Relaxed structures from a DFT study of these cases:
- an O vacancy with added H and F near the interface of amorphous Al2O3 on amorphous InGaZnO4
- an O vacancy near the interface of amorphous Al2O3 on amorphous InGaZnO4

They can include metastable forms and reference structures, such as a clean host or a free molecule. Learned potentials proposed many of the starting structures, and made any amorphous part.

A periodic cell (Al52FGa20HIn20O157Zn20, charge +2), relaxed in r2SCAN:
271
Lattice="11 0 0 0 11 0 0 0 25.6374" pbc="T T T"
O 7.568 9.49 0.213
O 0.266 9.914 0.223
Ga 8.298 3.756 0.306
In 2.572 3.949 0.506
O 5.692 7.19 0.645
Zn 6.962 0.265 0.694
Zn 3.544 0.543 0.673
In 9.403 9.093 1.033
Ga 5.688 5.307 1.066
O 8.976 5.323 1.098
In 3.572 7.521 1.074
O 1.386 7.726 1.134
O 5.836 3.235 1.169
In 10.952 6.141 1.166
O 3.835 5.389 1.335
O 9.078 2.655 1.598
Zn 10.979 2.888 1.62
O 3.324 9.838 1.621
O 0.405 0.965 1.731
O 3.083 2.195 1.658
Zn 1.447 9.659 1.824
O 0.933 4.453 2.174
O 5.816 0.293 2.367
O 8.763 10.626 2.429
O 9.618 7.555 2.518
Ga 5.764 2.127 2.563
O 6.391 5.566 2.853
Zn 8.443 5.822 2.943
Ga 10.337 0.319 3.063
O 4.297 7.714 3.078
Ga 2.825 2.021 3.449
Zn 8.835 2.895 3.486
O 0.367 9.742 3.474
In 4.241 9.896 3.511
O 1.013 6.704 3.672
O 7.133 2.13 3.815
O 4.576 2.705 3.894
Zn 4.962 4.716 3.927
Ga 10.717 7.99 3.939
Ga 1.305 4.872 3.964
In 7.347 10.932 4.092
O 9.387 4.551 4.246
Zn 2.839 7.116 4.19
O 2.898 0.392 4.26
In 6.032 7.336 4.263
O 1.636 3.02 4.392
O 10.097 1.487 4.47
O 5.997 9.402 4.488
O 3.189 5.204 4.558
O 7.932 6.885 4.963
Zn 1.532 10.182 5.024
O 2.879 8.818 5.074
O 8.754 10.079 5.429
Ga 5.744 2.463 5.463
O 6.171 4.277 5.51
Zn 0.104 2.976 5.653
O 10.657 8.142 5.743
O 6.611 0.938 5.924
O 0.839 4.93 5.905
In 8.323 4.993 5.949
O 5.053 6.843 6.101
In 2.777 4.053 6.343
In 9.742 0.567 6.44
In 8.667 8.241 6.507
O 4.172 2.394 6.596
Zn 0.282 6.563 6.725
O 0.798 10.764 6.739
In 3.816 8.294 6.851
Zn 2.738 0.946 6.957
O 9.734 2.648 7.038
O 1.511 2.546 7.179
Zn 5.701 5.375 7.244
O 4.113 10.409 7.188
O 9.399 6.33 7.383
O 1.705 7.707 7.628
In 6.366 10.835 7.602
O 7.048 8.824 7.69
O 7.451 4.43 7.769
Ga 0.803 9.331 7.923
O 3.992 4.545 8.046
O 8.439 0.43 8.115
Ga 4.394 2.643 8.543
In 8.086 2.561 8.528
O 6.08 1.896 8.673
O 10.115 9.07 8.663
In 0.234 3.065 8.78
O 3.296 1.143 9.041
Zn 8.544 5.514 9.015
O 4.144 8.337 8.955
Ga 3.862 10.254 9.075
O 5.906 6.081 9.214
In 6.243 8.113 9.445
O 1.961 9.775 9.391
O 10.949 1.171 9.62
Zn 2.229 7.636 9.59
O 9.434 3.812 9.674
O 5.679 10.391 9.661
Ga 4.412 5.227 9.817
In 9.382 10.905 9.936
O 1.636 4.001 10.017
Zn 1.671 0.567 10.109
O 8.302 7.054 10.239
Ga 9.967 7.901 10.153
O 4.434 3.428 10.349
O 0.497 6.96 10.44
Zn 6.126 1.17 10.54
O 8.077 1.455 10.589
O 3.288 6.426 10.7
Ga 2.801 3.103 11.217
O 9.791 9.384 11.307
O 2.197 1.458 11.704
In 9.221 2.76 11.742
In 1.036 5.318 11.653
O 5.767 8.57 11.654
F 3.34 9.722 11.938
Zn 7.598 6.186 11.986
Ga 4.404 7.176 11.995
H 6.619 8.314 12.082
O 5.642 5.902 12.231
O 5.309 1.135 12.272
O 10.994 3.572 12.328
O 8.231 4.482 12.443
O 2.784 4.348 12.563
Zn 5.187 10.277 12.607
O 10.139 0.956 12.82
Ga 0.953 1.279 13.037
O 8.18 7.916 13.081
Ga 9.82 9.049 13.107
Zn 4.429 4.745 13.378
O 3.342 7.543 13.389
Ga 2.251 9.107 13.411
O 0.514 8.289 13.497
Ga 5.994 1.989 13.718
O 0.355 5.648 13.665
O 7.832 2.13 13.77
O 1.579 10.764 13.915
O 5.932 3.79 14.079
Al 0.06 3.969 14.134
Al 7.81 4.027 14.086
O 6.321 10.098 14.212
O 0.998 2.478 14.377
Ga 7.179 8.491 14.482
Al 0.53 6.978 14.736
O 9.4 9.856 14.695
In 9.344 1.043 14.837
O 9.438 3.717 14.91
O 7.519 5.597 15.031
O 3.155 9.239 15.133
O 4.138 5.698 15.263
Al 3.696 7.512 15.288
O 5.715 7.565 15.33
O 5.333 1.43 15.397
O 2.001 6.783 15.638
Al 2.005 10.471 15.666
O 3.107 3.412 15.825
Al 5.845 5.641 15.77
O 10.145 7.257 15.809
Al 6.185 10.938 15.791
O 0.701 4.276 16.046
Al 2.481 5.061 16.048
Al 1.449 2.529 16.103
Al 8.575 6.452 16.217
O 8.011 8.283 16.241
O 7.849 0.285 16.283
O 2.318 1.023 16.322
Al 9.841 9.014 16.268
O 0.515 9.698 16.338
Al 4.609 2.754 16.427
O 10.56 1.841 16.523
Al 9.797 3.511 16.717
O 5.747 4.109 16.782
O 5.509 9.738 16.866
Al 6.348 8.128 17.052
O 8.935 5.069 17.246
O 8.052 2.776 17.288
O 4.009 7.652 17.337
O 6.76 6.34 17.372
Al 7.261 4.289 17.681
O 2.733 10.176 17.696
Al 7.897 1.13 17.836
O 2.533 5.228 17.824
Al 4.165 9.315 17.908
O 4.326 1.945 17.95
Al 1.018 9.601 18.048
O 1.567 2.583 18.066
Al 2.669 1.073 18.164
Al 2.747 6.87 18.362
O 10.108 9.089 18.364
O 10.339 3.486 18.517
O 1.367 7.957 18.521
Al 1.188 4.299 18.641
O 6.475 0.499 18.664
Al 10.899 1.77 18.655
O 0.86 0.186 18.829
O 9.329 0.802 18.788
O 6.74 8.442 18.761
O 0.137 5.729 18.854
Al 9.483 5.019 19.212
Al 7.226 6.738 19.216
Al 10.716 7.408 19.229
O 8.969 6.828 19.276
O 7.471 4.741 19.376
Al 5.126 1.499 19.501
Al 9.476 10.265 19.63
O 4.551 9.33 19.663
Al 6.376 9.941 19.83
O 3.351 0.874 19.892
O 3.447 6.736 19.972
O 1.884 4.241 20.345
O 0.463 1.898 20.448
O 5.935 6.366 20.376
O 5.997 2.789 20.466
O 8.003 10.133 20.509
Al 0.975 0.179 20.718
Al 6.138 4.602 20.829
Al 4.845 7.748 20.782
O 2.075 9.747 20.837
O 5.574 0.337 20.9
O 9.777 4.717 20.94
O 0.122 7.472 20.954
O 10.464 10.3 21.043
Al 3.759 10.461 20.977
Al 2.946 5.466 21.088
Al 1.294 2.996 21.48
O 6.207 8.765 21.474
O 4.37 4.553 21.65
Al 6.605 1.65 21.84
Al 0.056 5.789 21.816
Al 1.665 8.171 21.772
O 3.61 8.254 22.021
O 1.817 6.285 22.167
Al 7.593 9.61 22.155
O 8.27 2.341 22.253
O 7.19 4.851 22.315
Al 8.877 4.197 22.396
O 0.989 0.444 22.526
O 2.679 2.444 22.505
O 0.434 3.981 22.634
O 3.864 10.934 22.773
Al 4.13 3.352 22.933
Al 10.602 10.222 22.861
O 6.99 0.099 23.016
O 9.066 9.074 22.994
O 5.604 2.388 23.136
O 9.781 5.947 23.081
Al 2.454 0.843 23.31
O 0.76 8.839 23.265
O 5.023 6.442 23.582
Al 4.144 7.913 23.647
Al 6.577 5.764 23.716
Al 9.276 7.459 23.772
Al 5.349 10.836 23.759
Al 8.71 1.727 23.876
O 9.997 0.529 24.177
O 9.317 3.549 24.206
O 7.576 7.172 24.196
Al 0.105 3.94 24.333
O 5.357 9.128 24.254
O 4.053 3.473 24.696
O 2.826 8.056 24.772
O 2.14 0.527 24.97
Al 5.712 2.645 25.028
Al 1.04 8.391 25.009
O 6.693 4.615 25.101
O 5.2 0.813 25.248
O 7.503 1.961 25.181
O 1 5.154 25.216
O 10.268 7.657 25.231
Al 6.556 8.23 25.203
O 0.587 2.576 25.337
Al 0.433 0.744 25.493

A periodic cell (Al52FGa20HIn20O157Zn20, charge +2), relaxed in r2SCAN:
271
Lattice="11 0 0 0 11 0 0 0 25.6374" pbc="T T T"
O 7.567 9.482 0.221
O 0.267 9.913 0.235
Ga 8.299 3.747 0.3
In 2.576 3.949 0.499
O 5.69 7.189 0.644
Zn 6.944 0.255 0.678
Zn 3.54 0.54 0.67
In 9.403 9.084 1.041
Ga 5.694 5.305 1.059
O 8.969 5.323 1.082
In 10.947 6.138 1.149
In 3.571 7.513 1.083
O 1.385 7.718 1.137
O 5.846 3.236 1.163
O 3.841 5.381 1.342
O 9.089 2.658 1.599
Zn 10.992 2.896 1.629
O 3.326 9.836 1.626
O 0.414 0.969 1.738
O 3.088 2.194 1.653
Zn 1.45 9.643 1.832
O 0.931 4.477 2.179
O 5.823 0.291 2.364
O 9.63 7.541 2.528
O 8.781 10.606 2.454
Ga 5.771 2.126 2.555
O 6.396 5.572 2.852
Zn 8.446 5.809 2.929
Ga 10.353 0.314 3.068
O 4.293 7.714 3.091
Ga 2.833 2.025 3.446
Zn 8.845 2.891 3.489
O 0.38 9.734 3.49
In 4.258 9.9 3.51
O 1.039 6.72 3.723
O 7.138 2.131 3.808
O 4.584 2.71 3.883
Zn 4.96 4.721 3.922
Ga 1.327 4.88 3.972
Ga 10.717 7.983 3.96
In 7.362 10.936 4.101
O 2.918 0.398 4.265
O 9.367 4.557 4.25
Zn 2.86 7.13 4.252
In 6.038 7.339 4.264
O 1.627 3.022 4.363
O 10.095 1.471 4.48
O 6.01 9.406 4.495
O 3.198 5.204 4.588
O 7.924 6.906 4.998
Zn 1.561 10.176 5.02
O 2.933 8.841 5.125
Ga 5.75 2.465 5.451
O 6.162 4.282 5.509
O 8.733 10.071 5.476
Zn 0.121 2.957 5.64
O 10.646 8.144 5.767
O 6.628 0.949 5.924
O 0.847 4.915 5.921
In 8.289 5 5.945
O 5.066 6.841 6.108
In 2.793 4.073 6.392
In 9.764 0.543 6.46
O 4.172 2.379 6.579
In 8.653 8.243 6.56
Zn 0.27 6.55 6.718
O 0.83 10.755 6.738
In 3.873 8.296 6.901
Zn 2.755 0.933 6.968
O 9.747 2.62 7.033
O 1.524 2.529 7.158
Zn 5.675 5.37 7.271
O 4.206 10.402 7.269
O 9.38 6.32 7.391
O 1.731 7.691 7.607
In 6.379 10.836 7.604
O 7.436 4.388 7.768
O 7.043 8.851 7.793
Ga 0.811 9.307 7.904
O 8.44 0.412 8.136
O 4.033 4.512 8.108
In 8.089 2.535 8.511
Ga 4.397 2.636 8.518
O 6.068 1.815 8.643
O 10.12 9.062 8.646
In 0.22 3.024 8.742
O 3.294 1.133 9.047
Zn 8.517 5.497 9.007
O 4.182 8.329 9.019
Ga 3.877 10.24 9.146
O 5.951 6.102 9.186
O 1.97 9.752 9.371
Zn 2.238 7.588 9.545
O 10.926 1.127 9.565
In 6.28 8.123 9.574
O 9.439 3.806 9.655
O 1.663 3.879 9.978
Ga 4.613 5.177 10.026
O 5.611 10.345 9.978
In 9.351 10.905 9.984
Zn 1.638 0.541 10.074
Ga 9.96 7.897 10.128
O 8.288 7.063 10.216
O 4.514 3.326 10.362
O 0.474 6.924 10.377
Zn 6.084 1.318 10.558
O 8.045 1.484 10.581
O 3.237 6.36 10.653
Ga 2.847 3.012 11.183
O 9.738 9.349 11.313
In 1.037 5.245 11.511
O 2.188 1.39 11.687
In 9.191 2.786 11.733
O 5.496 5.716 11.913
Zn 7.56 6.209 11.934
Ga 4.359 7.162 11.902
F 3.199 9.489 11.913
O 5.697 8.414 12.077
O 5.23 1.195 12.263
O 10.944 3.636 12.294
Zn 5.221 10.304 12.253
O 8.149 4.488 12.4
O 2.81 4.3 12.49
O 10.133 1.009 12.752
Ga 0.942 1.266 13.027
Ga 9.725 8.939 13.113
O 8.241 7.737 13.166
Zn 4.438 4.625 13.341
H 2.608 6.488 13.336
O 3.167 7.289 13.336
O 0.485 8.235 13.443
Ga 2.119 9.138 13.391
O 0.635 5.624 13.615
Ga 6.001 1.937 13.724
O 7.841 2.138 13.768
Ga 6.676 8.398 13.839
O 1.528 10.775 13.958
O 5.922 3.75 14.056
Al 0.098 3.994 14.091
Al 7.792 4.034 14.064
O 6.318 10.176 14.066
O 1.033 2.508 14.321
O 9.494 9.891 14.634
Al 0.556 6.947 14.709
In 9.349 1.014 14.796
O 9.457 3.813 14.847
O 7.454 5.579 15.006
O 3.121 9.162 15.007
O 5.675 7.592 15.23
O 4.126 5.69 15.263
O 5.352 1.403 15.402
Al 3.684 7.496 15.434
O 1.996 6.771 15.662
O 10.165 7.207 15.7
Al 2.016 10.421 15.704
Al 6.223 10.888 15.693
O 3.108 3.392 15.815
Al 5.823 5.645 15.805
O 0.701 4.277 16.022
Al 1.433 2.513 16.07
Al 2.47 5.032 16.061
Al 8.575 6.476 16.105
O 7.861 0.259 16.244
Al 9.818 8.972 16.154
O 2.293 1.005 16.309
O 8.134 8.253 16.317
O 0.506 9.631 16.345
O 10.554 1.865 16.446
Al 4.611 2.725 16.417
Al 9.798 3.543 16.664
O 5.74 4.088 16.775
O 5.508 9.718 16.785
Al 6.499 8.204 16.957
O 8.065 2.764 17.23
O 8.899 5.1 17.195
O 6.664 6.382 17.335
O 3.944 7.648 17.31
Al 7.27 4.268 17.642
O 2.74 10.125 17.619
Al 7.9 1.115 17.789
O 2.518 5.216 17.83
O 4.305 1.929 17.941
Al 4.202 9.298 17.889
O 1.546 2.585 18.042
Al 2.645 1.061 18.15
Al 0.991 9.572 18.063
Al 2.723 6.858 18.376
O 10.319 3.496 18.479
O 10.155 9.086 18.467
O 6.478 0.498 18.642
Al 10.895 1.778 18.641
Al 1.16 4.3 18.64
O 1.366 7.942 18.556
O 6.728 8.476 18.721
O 0.897 0.196 18.801
O 9.338 0.795 18.751
O 0.113 5.736 18.855
Al 9.456 5.031 19.202
Al 7.195 6.758 19.155
O 7.457 4.731 19.333
O 8.937 6.825 19.293
Al 10.687 7.42 19.253
Al 5.122 1.492 19.483
O 4.544 9.326 19.648
Al 9.473 10.275 19.64
Al 6.378 9.947 19.815
O 3.338 0.857 19.878
O 3.452 6.727 19.969
O 1.871 4.241 20.34
O 5.938 6.37 20.349
O 0.457 1.904 20.428
O 5.992 2.785 20.453
O 7.997 10.156 20.511
Al 0.983 0.186 20.705
Al 6.142 4.605 20.799
Al 4.846 7.743 20.773
O 2.065 9.741 20.833
O 5.567 0.335 20.884
O 9.769 4.705 20.929
O 0.104 7.466 20.978
Al 3.753 10.45 20.967
Al 2.943 5.46 21.082
O 10.46 10.335 21.052
Al 1.29 2.99 21.475
O 6.207 8.765 21.459
O 4.373 4.555 21.638
Al 6.601 1.648 21.826
Al 0.05 5.779 21.811
Al 1.656 8.167 21.77
O 3.61 8.256 22.014
Al 7.591 9.608 22.148
O 8.266 2.336 22.247
O 1.816 6.28 22.163
O 7.186 4.849 22.297
Al 8.872 4.191 22.386
O 0.996 0.463 22.516
O 2.683 2.45 22.497
O 0.427 3.972 22.629
O 3.862 10.932 22.765
Al 4.136 3.356 22.922
Al 10.607 10.235 22.858
O 6.985 0.097 23.009
O 9.066 9.075 22.988
O 5.604 2.385 23.128
O 9.777 5.937 23.081
Al 2.459 0.849 23.305
O 0.765 8.853 23.268
O 5.024 6.444 23.577
Al 4.142 7.913 23.643
Al 6.578 5.762 23.7
Al 9.277 7.458 23.762
Al 5.346 10.835 23.75
Al 8.709 1.722 23.87
O 10.003 0.53 24.177
O 9.316 3.54 24.203
O 7.576 7.17 24.189
O 5.357 9.127 24.25
Al 0.103 3.934 24.328
O 4.056 3.475 24.688
O 2.828 8.053 24.776
O 2.139 0.525 24.964
Al 5.714 2.647 25.018
Al 1.042 8.395 25.009
O 6.692 4.611 25.087
O 5.197 0.812 25.241
O 7.503 1.954 25.178
O 1.002 5.149 25.208
O 10.268 7.659 25.226
Al 6.555 8.225 25.198
O 0.589 2.576 25.342
Al 0.435 0.744 25.498

A periodic cell (Al52FGa20HIn20O157Zn20), relaxed in r2SCAN:
271
Lattice="11 0 0 0 11 0 0 0 25.6374" pbc="T T T"
O 7.585 9.492 0.197
O 0.288 9.923 0.217
Ga 8.298 3.775 0.305
In 2.57 3.956 0.491
O 5.689 7.185 0.612
Zn 6.997 0.273 0.705
Zn 3.566 0.546 0.689
In 9.42 9.098 1.037
O 5.849 3.243 1.147
Ga 5.692 5.304 1.06
O 8.959 5.352 1.078
In 3.57 7.52 1.085
O 1.389 7.729 1.121
In 10.948 6.152 1.169
O 3.838 5.391 1.303
O 3.09 2.21 1.636
O 9.098 2.676 1.574
Zn -0.001 2.901 1.641
O 3.34 9.821 1.594
O 0.413 0.976 1.727
Zn 1.463 9.652 1.836
O 0.944 4.486 2.156
O 5.817 0.306 2.332
O 8.777 10.644 2.395
O 9.644 7.56 2.515
Ga 5.772 2.139 2.55
O 6.389 5.561 2.834
Zn 8.442 5.835 2.951
Ga 10.352 0.316 3.065
O 4.283 7.704 3.082
Ga 2.824 2.039 3.433
Zn 8.852 2.897 3.478
O 0.382 9.742 3.477
In 4.256 9.891 3.498
O 1.047 6.731 3.686
O 7.149 2.139 3.778
O 4.575 2.716 3.867
Zn 4.962 4.73 3.939
Ga 1.319 4.888 3.963
Ga 10.726 7.989 3.963
In 7.363 10.948 4.08
O 2.897 0.384 4.18
O 9.396 4.561 4.224
O 1.595 3.021 4.329
Zn 2.865 7.131 4.285
In 6.034 7.334 4.27
O 6.025 9.4 4.439
O 10.084 1.485 4.453
O 3.188 5.2 4.571
O 7.94 6.882 4.948
Zn 1.573 10.19 5.026
O 2.95 8.855 5.126
O 8.753 10.073 5.418
Ga 5.708 2.469 5.457
O 6.159 4.274 5.503
Zn 0.1 2.978 5.63
O 10.658 8.15 5.766
O 6.555 0.924 5.864
O 0.837 4.934 5.894
In 8.314 4.978 5.939
O 5.038 6.835 6.093
In 9.759 0.548 6.443
In 2.772 4.105 6.408
In 8.644 8.246 6.532
O 4.127 2.389 6.565
Zn 0.27 6.554 6.743
O 0.831 10.767 6.738
In 3.878 8.308 6.93
Zn 2.693 0.944 7.019
O 9.714 2.638 7.01
O 1.486 2.554 7.143
Zn 5.684 5.383 7.268
O 4.165 10.427 7.307
O 9.38 6.316 7.368
O 1.738 7.685 7.612
In 6.339 10.85 7.576
O 6.986 8.853 7.716
O 7.43 4.395 7.763
Ga 0.797 9.297 7.893
O 8.403 0.419 8.097
O 4.027 4.518 8.116
In 8.067 2.537 8.507
Ga 4.375 2.638 8.504
O 6.039 1.809 8.61
O 10.104 9.042 8.635
In 0.201 3.018 8.743
Zn 8.527 5.5 8.992
O 3.222 1.187 9.064
O 4.184 8.353 9.056
O 5.954 6.108 9.172
Ga 3.838 10.271 9.191
O 1.94 9.764 9.37
O 10.832 1.154 9.639
Zn 2.255 7.609 9.562
In 6.325 8.139 9.559
O 9.431 3.808 9.653
O 1.68 3.837 9.979
Ga 4.621 5.178 10.007
In 9.257 10.863 9.96
Zn 1.547 0.524 10.085
Ga 9.994 7.885 10.135
O 5.489 10.436 10.108
O 8.337 7.024 10.237
O 4.548 3.315 10.363
O 0.523 6.928 10.405
Zn 6.032 1.396 10.579
O 8 1.505 10.587
O 3.239 6.339 10.676
Ga 2.869 2.946 11.155
O 9.806 9.344 11.326
In 1.112 5.236 11.502
O 2.171 1.346 11.698
In 9.217 2.798 11.681
O 5.517 5.733 11.912
Zn 7.58 6.195 11.925
Ga 4.358 7.173 11.909
F 3.118 9.44 11.906
O 5.629 8.452 12.199
Zn 5.202 10.351 12.207
O 5.194 1.254 12.328
O 10.948 3.673 12.292
O 8.144 4.462 12.421
O 2.84 4.225 12.481
O 10.128 1.064 12.805
Ga 0.946 1.26 13.052
Ga 9.718 8.904 13.103
Zn 4.494 4.581 13.239
O 8.222 7.731 13.191
H 2.617 6.459 13.383
O 3.182 7.256 13.383
Ga 2.107 9.121 13.41
O 0.483 8.21 13.489
O 0.744 5.594 13.661
Ga 5.994 1.947 13.783
Ga 6.65 8.425 13.842
O 7.825 2.146 13.865
O 1.507 10.761 13.992
O 5.921 3.777 14.123
Al 0.115 3.987 14.072
Al 7.816 4.021 14.087
O 6.353 10.211 14.103
O 1.055 2.516 14.342
O 9.498 9.885 14.616
Al 0.578 6.922 14.74
In 9.349 1.009 14.815
O 9.494 3.832 14.862
O 7.474 5.556 15.042
O 3.108 9.151 15.035
O 4.12 5.684 15.318
O 5.686 7.584 15.263
Al 3.691 7.482 15.444
O 5.367 1.406 15.47
O 1.997 6.774 15.731
O 10.166 7.188 15.703
Al 2.001 10.407 15.725
Al 6.25 10.892 15.724
Al 5.824 5.606 15.795
O 3.111 3.379 15.859
Al 1.443 2.508 16.094
O 0.71 4.266 16.099
Al 2.491 5.028 16.089
Al 8.576 6.471 16.131
Al 9.815 8.959 16.106
O 7.893 0.241 16.286
O 2.287 0.99 16.335
O 8.151 8.25 16.354
O 0.484 9.627 16.382
O 10.568 1.862 16.476
Al 4.615 2.723 16.46
Al 9.841 3.557 16.673
O 5.741 4.08 16.822
O 5.519 9.719 16.807
Al 6.495 8.188 16.957
O 8.082 2.768 17.241
O 8.925 5.1 17.223
O 6.692 6.364 17.348
O 3.965 7.648 17.333
Al 7.288 4.272 17.65
O 2.734 10.113 17.647
Al 7.915 1.123 17.811
O 2.543 5.208 17.863
Al 4.206 9.298 17.897
O 4.297 1.918 17.978
O 1.558 2.575 18.075
Al 0.982 9.562 18.098
Al 2.641 1.046 18.176
Al 2.736 6.858 18.382
O 10.332 3.494 18.503
Al 1.166 4.299 18.638
O 1.377 7.931 18.577
O 10.182 9.083 18.555
O 6.488 0.501 18.657
Al 10.903 1.779 18.652
O 6.732 8.468 18.728
O 0.899 0.196 18.823
O 9.345 0.804 18.784
O 0.122 5.736 18.873
Al 9.467 5.025 19.215
Al 7.207 6.756 19.159
O 7.472 4.717 19.348
O 8.945 6.817 19.32
Al 10.694 7.418 19.279
Al 5.122 1.476 19.506
O 4.553 9.322 19.657
Al 9.484 10.286 19.674
Al 6.387 9.94 19.82
O 3.335 0.835 19.91
O 3.465 6.732 19.982
O 1.875 4.247 20.348
O 5.947 6.36 20.346
O 0.462 1.907 20.448
O 6.001 2.773 20.459
O 8 10.155 20.523
Al 0.992 0.193 20.725
Al 6.154 4.596 20.794
Al 4.862 7.736 20.78
O 2.05 9.73 20.834
O 5.576 0.322 20.896
O 9.783 4.696 20.944
O 0.107 7.457 21.003
Al 3.749 10.415 20.991
Al 2.955 5.459 21.082
O 10.459 10.366 21.088
Al 1.302 2.996 21.482
O 6.225 8.751 21.462
O 4.383 4.544 21.623
Al 6.612 1.637 21.833
Al 0.066 5.771 21.827
Al 1.658 8.167 21.78
O 3.626 8.298 22.007
O 8.274 2.333 22.249
O 1.84 6.288 22.169
Al 7.598 9.605 22.159
O 7.192 4.849 22.293
Al 8.872 4.193 22.392
O 1.02 0.463 22.533
O 2.698 2.453 22.492
O 0.458 3.989 22.64
O 3.872 10.934 22.776
Al 4.15 3.356 22.917
Al 10.618 10.245 22.882
O 6.991 0.093 23.012
O 9.075 9.078 22.995
O 5.615 2.386 23.124
O 9.782 5.938 23.085
Al 2.479 0.862 23.319
O 0.774 8.857 23.27
O 5.028 6.452 23.511
Al 4.152 7.922 23.636
Al 6.577 5.77 23.691
Al 9.283 7.46 23.766
Al 5.356 10.839 23.763
Al 8.723 1.737 23.878
O 10.012 0.542 24.178
O 9.323 3.55 24.191
O 7.576 7.176 24.174
O 5.369 9.128 24.244
Al 0.106 3.951 24.335
O 4.062 3.484 24.675
O 2.835 8.047 24.759
O 2.16 0.547 24.975
Al 5.719 2.647 25.017
Al 1.051 8.396 25.011
O 6.694 4.618 25.069
O 5.205 0.822 25.236
O 7.511 1.962 25.171
O 0.995 5.173 25.202
O 10.274 7.668 25.22
Al 6.568 8.235 25.198
O 0.598 2.589 25.333
Al 0.455 0.757 25.505
